Relaxed point defects in Sr11Pb4Ti10O35 (P1)

Each is one defect in a periodic cell, named by the atoms that it adds and removes. Nearby atoms may have rearranged, and its site needn't be the most stable one. Unless it was free, the lattice is the bulk crystal's, which may come from another functional.

Sr in place of one O atom (O69Pb8Sr23Ti20, charge +2), loosely relaxed in r2SCAN:
120
Lattice="-4.2853 4.3916 -10.2156 4.4636 -4.3246 -10.2675 -8.7839 -8.7511 0.0998" pbc="T T T"
Sr -4.254 -4.348 -20.391
O -2.518 -3.444 -18.549
O -1.642 -0.819 -18.511
O -6.935 -7.826 -18.423
O -6.022 -5.205 -18.449
Ti 0.118 0.062 -18.445
Sr -0.816 -2.513 -16.768
Sr -4.326 -4.275 -16.721
Sr -7.803 -6.093 -16.56
O -5.226 -7.028 -16.477
O -3.356 -1.747 -16.525
O 0.051 0.114 -16.539
Pb -2.581 -5.663 -14.428
Pb -0.072 -4.402 -14.345
O -4.526 -4.165 -14.138
O -1.054 -2.264 -14.117
O -6.274 -1.007 -14.078
O -2.479 0.94 -14.117
Sr -5.322 -7.024 -13.955
O -7.746 -6.418 -13.968
Pb -10.63 -5.273 -13.979
Pb -6.817 -3.357 -14.023
Pb -3.386 -1.811 -14.03
Sr -0.019 0.023 -14.029
O -6.346 -9.28 -13.91
O -3.44 -6.085 -12.243
Ti -2.551 0.863 -12.181
Ti -6.031 -9.717 -12.052
O -4.511 -8.569 -12.051
Ti -2.585 -7.852 -12.094
O -0.845 -7.04 -12.133
Ti 0.976 -6.189 -12.132
Ti -7.935 -5.957 -12.135
O -6.073 -5.434 -12.077
Ti -4.357 -4.333 -12.074
O 0.055 -4.305 -12.133
O -2.667 -3.415 -12.122
Ti -0.838 -2.515 -12.101
O 0.844 -1.554 -12.096
Ti -6.064 -0.869 -12.13
O -4.354 -0.031 -12.101
O -3.393 2.613 -12.082
O -5.25 -11.347 -11.957
O -9.496 -7.116 -11.997
O -8.751 -4.361 -12.033
O -5.368 -2.689 -12.02
O -7.955 -1.712 -12.039
O -1.767 -0.842 -11.98
Sr -1.706 -5.219 -10.263
O -6.238 -9.367 -10.185
O -2.646 -7.796 -10.177
O -7.74 -6.289 -10.201
O 0.877 -6.05 -10.228
O -4.316 -4.415 -10.185
Sr 1.768 -3.527 -10.243
O -0.852 -2.668 -10.205
Sr -3.49 -1.744 -10.186
O -6.107 -0.937 -10.165
Sr -0.019 0.011 -10.154
O -2.608 0.96 -10.191
Sr -5.191 1.716 -10.174
O -4.321 4.31 -10.201
Sr -3.44 -10.489 -10.117
Sr -5.187 -6.94 -10.091
Sr -10.494 -5.252 -10.087
Sr -6.985 -3.455 -10.133
O -9.659 -2.662 -10.116
O -5.259 -11.329 -8.315
O -0.861 -6.968 -8.269
O 0.914 -1.739 -8.3
O -1.717 -0.879 -8.316
O -4.325 0.022 -8.271
Ti -2.6 0.883 -8.271
Ti -6.118 -9.606 -8.176
O -4.357 -8.744 -8.19
Ti -2.622 -7.842 -8.189
O -9.581 -6.972 -8.231
Ti -7.856 -6.144 -8.213
O -3.491 -6.122 -8.177
Ti 0.886 -6.096 -8.245
O -6.094 -5.234 -8.236
O -8.73 -4.391 -8.247
O 0.028 -4.356 -8.23
O -2.593 -3.503 -8.224
O -5.208 -2.635 -8.228
Ti -0.842 -2.628 -8.237
O -7.87 -1.764 -8.161
Ti -6.093 -0.871 -8.215
O -3.47 2.652 -8.179
O -6.973 -7.861 -8.092
Ti -4.356 -4.376 -8.148
Ti -9.616 -2.626 -8.135
Sr -6.995 -3.59 -6.463
Sr 1.764 -3.469 -6.454
Sr -3.419 -1.793 -6.498
Sr 0.065 -0.018 -6.535
Sr -5.243 -6.99 -6.369
Sr -10.459 -5.21 -6.393
Sr -1.726 -5.238 -6.402
O -6.021 -0.799 -6.353
O -2.426 0.882 -6.372
O -2.554 -7.84 -6.251
O -0.846 -2.576 -6.3
O -6.11 -9.666 -6.226
O -7.817 -6.062 -6.236
O -4.359 -4.367 -6.229
Pb -1.907 1.182 -4.126
O 0.035 -0.308 -3.987
O -5.486 -6.853 -3.851
O -3.353 -2.115 -3.86
Pb -7.715 -6.067 -3.829
O -7.023 -3.809 -3.845
Pb -0.925 -2.57 -3.84
Sr -4.421 -4.4 -3.701
Ti -5.337 -6.95 -1.859
O -1.778 -0.936 -1.899
O -7.107 -7.936 -1.838
Ti 0.021 -0.106 -1.849
O -6.302 -5.301 -1.712
O -2.695 -3.568 -1.732

Sr in place of one O atom (O69Pb8Sr23Ti20, charge +4), relaxed in r2SCAN:
120
Lattice="-4.2853 4.3916 -10.2156 4.4636 -4.3246 -10.2675 -8.7839 -8.7511 0.0998" pbc="T T T"
Sr -4.231 -4.319 -20.405
O -6.011 -5.168 -18.486
O -2.505 -3.452 -18.454
O -1.613 -0.828 -18.511
O -6.895 -7.829 -18.414
Ti -5.128 -6.942 -18.377
Ti 0.164 0.057 -18.433
Sr -4.412 -4.103 -16.804
Sr -0.73 -2.578 -16.696
Sr -7.789 -6.075 -16.596
O -3.396 -1.684 -16.53
O 0.089 0.069 -16.531
O -5.293 -7.011 -16.42
Pb -3.16 -5.981 -14.894
O -4.542 -4.117 -14.208
O -0.777 -2.541 -14.152
O -2.543 1.069 -14.153
Pb -6.813 -3.342 -14.054
O -6.195 -1.041 -14.101
O -7.913 -6.409 -13.968
Pb -10.499 -5.337 -14.026
Pb -3.405 -1.841 -13.989
Sr -0.06 -0.041 -14.047
O -6.378 -9.401 -13.944
Sr -5.604 -7.129 -13.884
Pb -0.944 -4.777 -13.867
O -3.512 -6.11 -12.533
O -0.857 -6.921 -12.191
O -2.594 -3.497 -12.18
O -1.796 -0.88 -12.193
Ti -6.007 -9.763 -12.101
O -4.524 -8.591 -12.099
Ti -2.559 -7.785 -12.143
Ti -7.973 -5.93 -12.099
O -6.129 -5.435 -12.092
Ti -4.296 -4.361 -12.122
O -7.906 -1.717 -12.06
Ti -6.042 -0.878 -12.135
O -4.358 0.002 -12.125
Ti -2.515 0.891 -12.116
O -3.37 2.632 -12.065
O -5.274 -11.396 -12.02
O -9.513 -7.155 -11.984
O -8.795 -4.348 -12.013
O 0.155 -4.24 -12.038
O -5.278 -2.667 -12.026
Ti -0.738 -2.453 -12.04
O 0.838 -1.449 -12.044
O -2.678 -7.69 -10.253
O -4.248 -4.486 -10.259
O -6.174 -9.46 -10.176
O -7.803 -6.287 -10.193
O 0.939 -6.139 -10.228
Sr -1.648 -5.191 -10.189
Sr 1.853 -3.508 -10.179
Sr -6.966 -3.444 -10.159
O -0.893 -2.542 -10.196
Sr -3.467 -1.735 -10.172
O -6.147 -0.853 -10.163
O -2.57 0.858 -10.193
O -4.292 4.36 -10.185
Sr -3.423 -10.47 -10.127
Sr -5.209 -6.953 -10.102
O -9.591 -2.605 -10.087
Sr 0.01 0.027 -10.096
Sr -5.149 1.722 -10.137
Sr -10.486 -5.211 -10.039
O -0.861 -6.923 -8.32
O -6.067 -5.269 -8.286
O 0.062 -4.334 -8.319
O -5.21 -2.645 -8.312
O 0.936 -1.737 -8.276
O -4.307 0.009 -8.262
O -5.227 -11.333 -8.249
Ti -6.102 -9.607 -8.198
O -4.344 -8.718 -8.228
Ti -2.63 -7.815 -8.237
O -9.598 -6.982 -8.161
Ti -7.854 -6.16 -8.205
O -3.476 -6.097 -8.197
Ti 0.938 -6.063 -8.226
O -8.707 -4.384 -8.217
Ti -4.301 -4.367 -8.185
O -2.573 -3.487 -8.241
Ti -0.814 -2.597 -8.179
Ti -6.096 -0.872 -8.173
O -1.682 -0.859 -8.21
Ti -2.585 0.872 -8.194
O -3.439 2.627 -8.207
O -6.979 -7.877 -8.133
O -7.839 -1.752 -8.028
Sr -6.865 -3.741 -6.565
Sr 1.797 -3.468 -6.47
Sr -8.696 -8.733 -6.353
Sr -5.215 -7.015 -6.375
Sr -1.709 -5.209 -6.41
Sr -3.45 -1.743 -6.437
O -2.569 -7.794 -6.291
Sr -10.481 -5.253 -6.307
O -4.342 -4.339 -6.263
O -0.781 -2.637 -6.28
O -5.871 -0.842 -6.266
O -2.519 0.871 -6.257
O -6.069 -9.629 -6.211
O -7.777 -6.108 -6.243
O -6.962 -3.809 -3.928
O -3.456 -1.584 -3.9
O -0.094 -0.186 -3.925
Pb -2.335 0.734 -3.866
O -5.46 -6.777 -3.837
Pb -7.715 -6.08 -3.822
Pb -0.724 -2.61 -3.814
Sr -4.394 -4.358 -3.723
Ti -5.32 -6.904 -1.873
O -2.714 -3.544 -1.942
Ti 0.087 -0.064 -1.864
O -7.093 -7.854 -1.806
Ti -3.383 -1.817 -1.822
O -1.728 -0.954 -1.823
O -6.25 -5.225 -1.728

Sr in place of one O atom (O69Pb8Sr23Ti20, charge +3, atomic moments summing to 0.7 μB), loosely relaxed in r2SCAN:
120
Lattice="-4.2853 4.3916 -10.2156 4.4636 -4.3246 -10.2675 -8.7839 -8.7511 0.0998" pbc="T T T"
Sr -4.272 -4.343 -20.374
O -2.522 -3.443 -18.557
O -1.644 -0.809 -18.535
O -6.931 -7.825 -18.378
Ti -5.162 -6.939 -18.381
O -6.043 -5.216 -18.382
Ti 0.092 0.062 -18.417
Sr -0.896 -2.502 -16.762
O -1.82 -5.215 -16.554
Sr -4.294 -4.324 -16.637
O -5.109 -7.013 -16.469
Sr -7.819 -6.084 -16.526
O -3.343 -1.726 -16.52
O 0.023 0.142 -16.53
Pb 0.477 -4.133 -14.454
O -2.635 -7.843 -14.165
O -4.362 -4.539 -14.126
O -1.051 -2.31 -14.128
O -6.323 -0.991 -14.09
O -2.534 0.695 -14.108
O -7.731 -6.433 -13.951
Pb -2.164 -5.429 -14
Pb -6.965 -3.277 -13.984
Pb -3.37 -1.705 -14.043
Sr -0.008 0.005 -14.03
O -6.327 -9.208 -13.863
Sr -5.237 -6.979 -13.948
O 0.107 -4.315 -12.257
O -0.863 -6.956 -12.156
Ti -2.552 0.857 -12.196
Ti 0.874 -6.173 -12.123
O -3.475 -6.131 -12.073
Ti -7.952 -5.983 -12.139
Ti -4.431 -4.349 -12.103
O -2.621 -3.531 -12.144
O -5.32 -2.694 -12.131
Ti -0.914 -2.565 -12.115
O 0.818 -1.549 -12.091
Ti -6.083 -0.835 -12.119
O -4.395 0.001 -12.113
O -3.316 2.626 -12.139
O -5.31 -11.389 -11.987
Ti -6.116 -9.747 -12.04
O -4.433 -8.659 -12.039
Ti -2.682 -7.861 -12.027
O -9.509 -7.185 -12.025
O -6.095 -5.421 -12.044
O -8.812 -4.4 -12.034
Ti -9.642 -2.571 -12.024
O -7.918 -1.808 -12.043
O -1.828 -0.91 -11.948
O -6.233 -9.335 -10.21
O -2.568 -7.891 -10.162
O -7.78 -6.322 -10.215
O 0.849 -6.033 -10.236
Sr -1.778 -5.232 -10.196
O -4.358 -4.345 -10.185
Sr 1.722 -3.542 -10.239
O -0.828 -2.763 -10.226
O -9.75 -2.616 -10.151
Sr -3.529 -1.75 -10.176
O -6.081 -0.954 -10.173
Sr -0.037 -0.003 -10.162
O -2.667 0.939 -10.173
Sr -5.23 1.697 -10.156
O -4.245 4.3 -10.205
Sr -3.476 -10.495 -10.122
Sr -5.218 -6.94 -10.082
Sr -10.504 -5.28 -10.075
Sr -6.975 -3.458 -10.132
O -5.254 -11.333 -8.354
O -1.728 -0.908 -8.373
O -6.106 -5.236 -8.269
O -8.752 -4.381 -8.299
Ti -0.871 -2.639 -8.252
O -7.905 -1.763 -8.27
O 0.915 -1.758 -8.336
Ti -6.127 -9.611 -8.175
O -4.361 -8.741 -8.21
O -9.612 -6.973 -8.202
O -0.859 -6.986 -8.232
Ti -7.868 -6.137 -8.206
O -3.49 -6.124 -8.248
Ti 0.846 -6.096 -8.228
Ti -4.383 -4.376 -8.172
O 0.012 -4.376 -8.213
O -2.605 -3.516 -8.239
O -5.235 -2.627 -8.187
Ti -6.126 -0.871 -8.171
O -4.375 0.001 -8.158
Ti -2.622 0.882 -8.247
O -6.992 -7.864 -8.099
Ti -2.63 -7.863 -8.147
O -3.486 2.633 -8.127
Sr 0.065 -0.084 -6.593
Sr -3.43 -1.845 -6.511
Sr -5.246 -6.974 -6.416
Sr -10.462 -5.161 -6.432
Sr -1.763 -5.229 -6.395
Sr -6.993 -3.493 -6.448
Sr 1.731 -3.467 -6.437
O -2.402 0.748 -6.361
O -6.101 -9.677 -6.264
O -7.804 -5.998 -6.272
O -0.846 -2.578 -6.317
O -2.608 -7.802 -6.239
O -4.363 -4.404 -6.242
Pb -1.454 1.406 -4.203
O 0.058 -0.327 -4.017
O -5.385 -6.942 -3.915
Pb -7.542 -5.904 -3.856
O -3.388 -2.044 -3.892
Pb -0.969 -2.551 -3.828
Pb -6.337 -9.482 -3.731
Sr -4.421 -4.361 -3.696
O -7.131 -7.878 -1.938
O -6.2 -5.241 -1.866
O -1.716 -1.024 -1.872
O -2.769 -3.595 -1.764
Ti -0.019 -0.15 -1.824

Sr in place of one Ti atom (O70Pb8Sr23Ti19, charge -2), loosely relaxed in r2SCAN:
120
Lattice="-4.2853 4.3916 -10.2156 4.4636 -4.3246 -10.2675 -8.7839 -8.7511 0.0998" pbc="T T T"
Sr -4.227 -4.31 -20.397
O -2.424 -3.418 -18.606
O -6.817 -7.818 -18.531
Ti -8.599 -8.655 -18.404
O -6.004 -5.198 -18.423
O -1.595 -0.777 -18.384
Sr -0.699 -2.588 -16.709
Sr -7.723 -6.048 -16.631
Sr -4.222 -4.322 -16.641
O -8.411 -8.568 -16.456
O -5.137 -6.992 -16.494
O -3.356 -1.943 -16.549
O -2.153 0.181 -14.681
O -2.557 -7.823 -14.152
O -7.881 -5.829 -14.155
O -0.862 -2.573 -14.184
Pb -3.163 -1.749 -14.224
O -6.157 -9.741 -14.109
Pb -10.199 -5.058 -14.061
O -4.324 -4.561 -14.14
Pb 1.951 -3.4 -14.124
Sr -8.57 -8.741 -14.008
Pb -5.032 -6.88 -13.967
Pb -1.635 -5.146 -13.993
Pb -6.844 -3.562 -13.954
Sr -2.642 0.974 -12.544
Ti -6.03 -9.567 -12.18
Ti -2.53 -7.812 -12.16
O -6.7 -7.744 -12.202
O -9.227 -7.199 -12.168
O -0.871 -6.844 -12.16
O 0.155 -4.351 -12.249
O -2.471 -3.715 -12.159
O -5.118 -2.583 -12.168
Ti -0.754 -2.569 -12.202
O -7.813 -1.866 -12.235
Ti -6.067 -0.832 -12.176
O -4.225 -8.889 -12.144
O -3.588 -6.206 -12.066
Ti -7.801 -6.111 -12.081
Ti 0.989 -6.057 -12.141
O -6.094 -5.086 -12.094
Ti -4.285 -4.291 -12.142
Ti -9.546 -2.59 -12.051
O 0.88 -1.576 -12.127
O -5.377 -11.331 -11.974
O -8.84 -4.408 -11.991
O -1.791 -1.129 -11.955
O -3.394 2.976 -11.865
O -4.574 0.045 -11.75
Sr 1.835 -3.424 -10.265
Sr 0.031 0.046 -10.259
Sr -3.474 -10.437 -10.153
O -2.544 -7.9 -10.211
Sr -5.191 -6.937 -10.175
O 0.937 -5.963 -10.201
Sr -1.681 -5.211 -10.2
O -4.276 -4.289 -10.184
O 4.32 -4.201 -10.167
Sr -6.938 -3.506 -10.169
O -0.736 -2.776 -10.159
O -9.51 -2.511 -10.154
Sr -3.48 -1.696 -10.226
Sr -5.157 1.883 -10.196
O -6.091 -9.479 -10.137
O -7.798 -6.141 -10.146
Sr -10.45 -5.211 -10.101
O -6.25 -1.085 -10.128
O -2.372 1.017 -10.081
O -0.793 -6.983 -8.319
O -3.389 -6.069 -8.271
O -6.026 -5.229 -8.262
Ti -0.83 -2.586 -8.271
O 0.947 -1.687 -8.275
O -1.654 -0.853 -8.277
Ti -6.085 -0.84 -8.258
O -4.297 0.008 -8.334
Ti -2.56 0.916 -8.3
Ti -6.082 -9.541 -8.229
O -4.327 -8.647 -8.218
Ti -2.554 -7.817 -8.215
Ti 0.943 -6.068 -8.229
O -8.652 -4.321 -8.243
Ti -4.327 -4.332 -8.175
O -2.561 -3.451 -8.187
O -3.455 2.657 -8.216
O -5.188 -11.25 -8.145
O -6.975 -7.815 -8.147
Ti -7.832 -6.093 -8.132
O 0.052 -4.36 -8.093
Ti -9.566 -2.6 -8.133
O -5.188 -2.615 -8.148
O -7.842 -1.7 -8.077
O -9.552 -6.919 -8.033
Sr 1.858 -3.362 -6.565
Sr -3.454 -1.657 -6.452
Sr -5.195 -6.947 -6.421
Sr -1.699 -5.229 -6.406
Sr -6.935 -3.462 -6.38
Sr -8.731 -8.725 -6.344
O -2.515 -7.79 -6.287
Sr -10.467 -5.207 -6.342
O -6.016 -0.764 -6.268
O -6.046 -9.484 -6.21
O -7.707 -5.967 -6.225
O -4.313 -4.42 -6.223
O -0.841 -2.513 -6.232
O -2.55 0.863 -6.244
O -5.377 -7.169 -3.928
O -1.857 -4.957 -3.902
Pb -1.135 -2.614 -3.902
O -3.341 -1.987 -3.945
O -0.139 0.181 -3.938
Pb -7.782 -6.093 -3.717
Sr -4.378 -4.342 -3.707
O -5.996 -5.184 -1.951
Ti -8.777 -8.671 -1.908
O -1.753 -0.95 -1.891
O -7.144 -7.626 -1.794
O -2.847 -3.577 -1.74

Ti in place of one O atom (O69Pb8Sr22Ti21, charge +2), loosely relaxed in r2SCAN:
120
Lattice="-4.2853 4.3916 -10.2156 4.4636 -4.3246 -10.2675 -8.7839 -8.7511 0.0998" pbc="T T T"
O -2.466 -3.448 -18.562
O -5.987 -5.196 -18.503
O -6.861 -7.823 -18.433
O -1.612 -0.846 -18.359
Ti -8.572 -8.716 -18.348
Sr -4.234 -4.433 -16.819
Sr -0.628 -2.61 -16.769
Sr -7.72 -6.089 -16.602
O -5.061 -6.926 -16.533
O -8.57 -8.66 -16.42
O -3.082 -2.454 -16.025
Pb -3.921 -0.527 -14.44
Ti -2.647 -2.872 -14.271
O -2.521 -7.795 -14.171
O -0.881 -2.424 -14.209
O -6.223 -9.744 -14.077
Pb -4.976 -6.769 -14.093
O -7.945 -6.171 -14.072
Pb -1.588 -5.552 -14.104
Pb 1.991 -3.354 -14.078
O -6.318 -1.022 -14.079
O -2.192 1.04 -14.129
Pb -10.303 -5.344 -13.977
Pb -6.703 -3.482 -14.044
Sr 0.136 0.001 -14.004
O -2.69 -3.296 -12.368
Ti 0.939 -6.067 -12.254
Ti -6.007 -9.566 -12.178
Ti -7.769 -6.141 -12.15
O -3.338 -6.012 -12.166
O -0.093 -4.401 -12.232
Ti -9.51 -2.654 -12.157
O -4.284 -0.017 -12.231
O -3.503 2.637 -12.227
O -4.365 -8.626 -12.108
O -7.055 -7.91 -12.068
Ti -2.549 -7.865 -12.105
O -0.782 -7.043 -12.086
O -5.993 -5.324 -12.098
O -8.627 -4.316 -12.079
O -5.321 -2.69 -12.101
O 0.952 -1.806 -12.096
Ti -6.088 -0.872 -12.125
Ti -2.436 0.906 -12.119
O -5.186 -11.307 -12.031
Ti -4.329 -4.357 -11.981
Ti -0.72 -2.596 -12.042
O -7.904 -1.648 -11.993
O -1.555 -0.773 -12.001
O -9.583 -6.869 -11.924
Sr -5.131 1.762 -10.254
Sr -3.431 -10.485 -10.18
O -2.586 -7.792 -10.189
O 0.882 -5.944 -10.163
Sr -1.694 -5.268 -10.18
O -4.188 -4.332 -10.179
Sr -6.967 -3.481 -10.169
Sr 1.924 -3.433 -10.25
O -0.847 -2.795 -10.208
O -9.622 -2.642 -10.15
Sr -3.412 -1.697 -10.238
O -5.976 -0.878 -10.21
Sr -8.701 -0.033 -10.169
O -2.642 0.99 -10.234
O -4.326 4.327 -10.197
O -6.065 -9.565 -10.147
Sr -8.631 -8.708 -10.106
Sr -5.202 -7.005 -10.148
O -7.741 -6.081 -10.138
Sr -10.425 -5.229 -10.123
Ti 0.954 -6.097 -8.367
O -1.667 -0.846 -8.424
O -5.151 -2.627 -8.277
O -7.794 -1.763 -8.294
O 0.962 -1.754 -8.328
O -4.283 0.014 -8.254
O -5.185 -11.352 -8.23
Ti -6.054 -9.603 -8.223
O -4.307 -8.73 -8.219
O -6.925 -7.852 -8.18
Ti -2.588 -7.862 -8.2
O -9.549 -6.986 -8.219
O -0.789 -6.947 -8.185
Ti -7.805 -6.109 -8.208
O -3.458 -6.104 -8.221
O -6.041 -5.21 -8.219
O -8.698 -4.371 -8.208
O -2.533 -3.495 -8.151
Ti -9.571 -2.642 -8.231
Ti -6.035 -0.873 -8.232
Ti -2.503 0.874 -8.25
O -3.395 2.649 -8.22
Ti -4.328 -4.345 -8.099
Ti -0.796 -2.612 -8.14
O 0.093 -4.388 -7.924
Sr 1.962 -3.342 -6.51
Sr -8.671 -8.678 -6.367
Sr -5.219 -7.024 -6.369
Sr -1.838 -5.285 -6.438
Sr -6.969 -3.509 -6.434
Sr -3.446 -1.698 -6.447
O -2.566 -7.85 -6.282
Sr -10.407 -5.222 -6.327
O -0.86 -2.295 -6.309
O -6.007 -0.962 -6.323
O -2.473 0.865 -6.325
O -6.047 -9.624 -6.237
O -7.777 -6.086 -6.23
O -4.33 -4.358 -6.205
O -5.401 -6.836 -3.861
Pb -1.013 -2.252 -3.853
O -3.579 -1.887 -3.91
O -0.191 0.049 -3.941
Pb -7.756 -6.12 -3.764
Sr -4.385 -4.414 -3.684
O -1.861 -0.827 -1.875
Ti -8.723 -8.739 -1.829
O -7.048 -7.903 -1.83
O -6.243 -5.26 -1.83
O -2.641 -3.474 -1.819

Ti in place of one O atom (O69Pb8Sr22Ti21, charge +4), loosely relaxed in r2SCAN:
120
Lattice="-4.2853 4.3916 -10.2156 4.4636 -4.3246 -10.2675 -8.7839 -8.7511 0.0998" pbc="T T T"
Sr -4.211 -4.305 -20.398
O -6.907 -7.809 -18.464
O -5.956 -5.162 -18.511
O -2.477 -3.434 -18.497
O -1.591 -0.826 -18.52
Ti -8.613 -8.673 -18.327
Sr -4.235 -4.13 -16.785
Sr -0.708 -2.555 -16.714
O -5.306 -7.024 -16.557
Sr -7.696 -6.099 -16.53
O -3.367 -1.682 -16.548
O 0.119 0.07 -16.524
Pb -3.981 -6.371 -14.699
O -4.477 -4.023 -14.158
O -0.901 -2.595 -14.173
O -2.565 1.059 -14.151
Pb -1.286 -5.002 -14.121
Pb -6.765 -3.37 -14.059
O -6.193 -1.065 -14.108
Sr -0.102 -0.053 -14.051
Pb -3.376 -1.809 -14.041
O -6.375 -9.101 -13.932
O -7.634 -6.59 -13.929
Pb -10.629 -5.28 -13.943
Ti -5.997 -7.345 -13.268
O -3.256 -5.984 -12.323
O -4.725 -8.313 -12.162
O -5.984 -5.729 -12.168
O 0.908 -1.618 -12.155
O -1.664 -0.815 -12.169
O -5.122 -11.303 -12.086
Ti -2.507 -7.767 -12.134
O -0.771 -7.088 -12.15
O -9.561 -6.991 -12.054
Ti 1.027 -6.112 -12.147
Ti -4.265 -4.35 -12.105
O -8.608 -4.269 -12.095
O 0.001 -4.328 -12.117
O -2.668 -3.344 -12.108
Ti -0.789 -2.59 -12.127
O -7.97 -1.578 -12.065
Ti -6.068 -0.899 -12.134
O -4.302 -0.099 -12.118
Ti -2.575 0.834 -12.126
O -3.508 2.573 -12.082
Ti -6.076 -9.789 -12.024
Ti -8.007 -5.951 -12.024
O -5.426 -2.737 -12.016
O 0.959 -6.097 -10.261
O 4.423 -4.344 -10.261
O -6.126 -9.504 -10.195
O -2.679 -7.756 -10.239
O -7.783 -6.195 -10.196
Sr -1.661 -5.213 -10.201
O -4.319 -4.454 -10.238
Sr 1.822 -3.512 -10.177
O -0.821 -2.56 -10.234
Sr -3.442 -1.728 -10.17
O -6.129 -0.837 -10.19
O -2.515 0.913 -10.216
Sr -5.17 1.739 -10.166
Sr -3.426 -10.481 -10.075
Sr -6.961 -3.427 -10.104
O -9.587 -2.645 -10.135
Sr 0.013 0.006 -10.128
Sr -5.186 -6.959 -10.022
Sr -10.502 -5.222 -10.032
O -0.826 -6.925 -8.332
Ti 0.958 -6.057 -8.253
O 0.092 -4.324 -8.318
O -2.544 -3.493 -8.29
O -5.161 -2.606 -8.299
O 0.951 -1.706 -8.29
O -1.673 -0.85 -8.261
O -4.281 0.05 -8.329
O -5.235 -11.334 -8.215
O -4.312 -8.742 -8.179
O -6.938 -7.85 -8.152
Ti -2.569 -7.838 -8.207
O -3.452 -6.096 -8.192
O -6.056 -5.22 -8.232
O -8.69 -4.375 -8.213
Ti -4.279 -4.365 -8.182
Ti -9.553 -2.608 -8.173
Ti -0.801 -2.591 -8.228
Ti -6.035 -0.844 -8.197
Ti -2.556 0.909 -8.203
O -3.402 2.655 -8.214
Ti -6.081 -9.596 -8.096
O -9.561 -6.975 -8.149
Ti -7.829 -6.114 -8.121
O -7.801 -1.751 -8.104
Sr -6.775 -3.567 -6.499
Sr 1.797 -3.473 -6.467
Sr -3.406 -1.736 -6.472
Sr -8.726 -8.729 -6.358
Sr -5.178 -6.985 -6.354
Sr -1.678 -5.213 -6.429
O -2.481 -7.812 -6.296
Sr -10.467 -5.173 -6.263
O -4.292 -4.309 -6.26
O -0.772 -2.616 -6.315
O -5.834 -0.78 -6.315
O -2.531 0.85 -6.274
O -6.092 -9.605 -6.199
O -7.747 -6.065 -6.23
O -0.055 -0.238 -3.951
O -6.893 -3.819 -3.874
O -3.529 -1.594 -3.94
O -5.479 -6.76 -3.848
Pb -7.717 -6.024 -3.798
Pb -0.738 -2.622 -3.833
Pb -2.475 0.647 -3.829
Sr -4.339 -4.348 -3.748
O -2.593 -3.469 -1.976
Ti -5.324 -6.895 -1.889
O -1.817 -0.795 -1.898
Ti 0.06 -0.061 -1.869
O -7.012 -8.02 -1.844
O -6.42 -5.319 -1.715
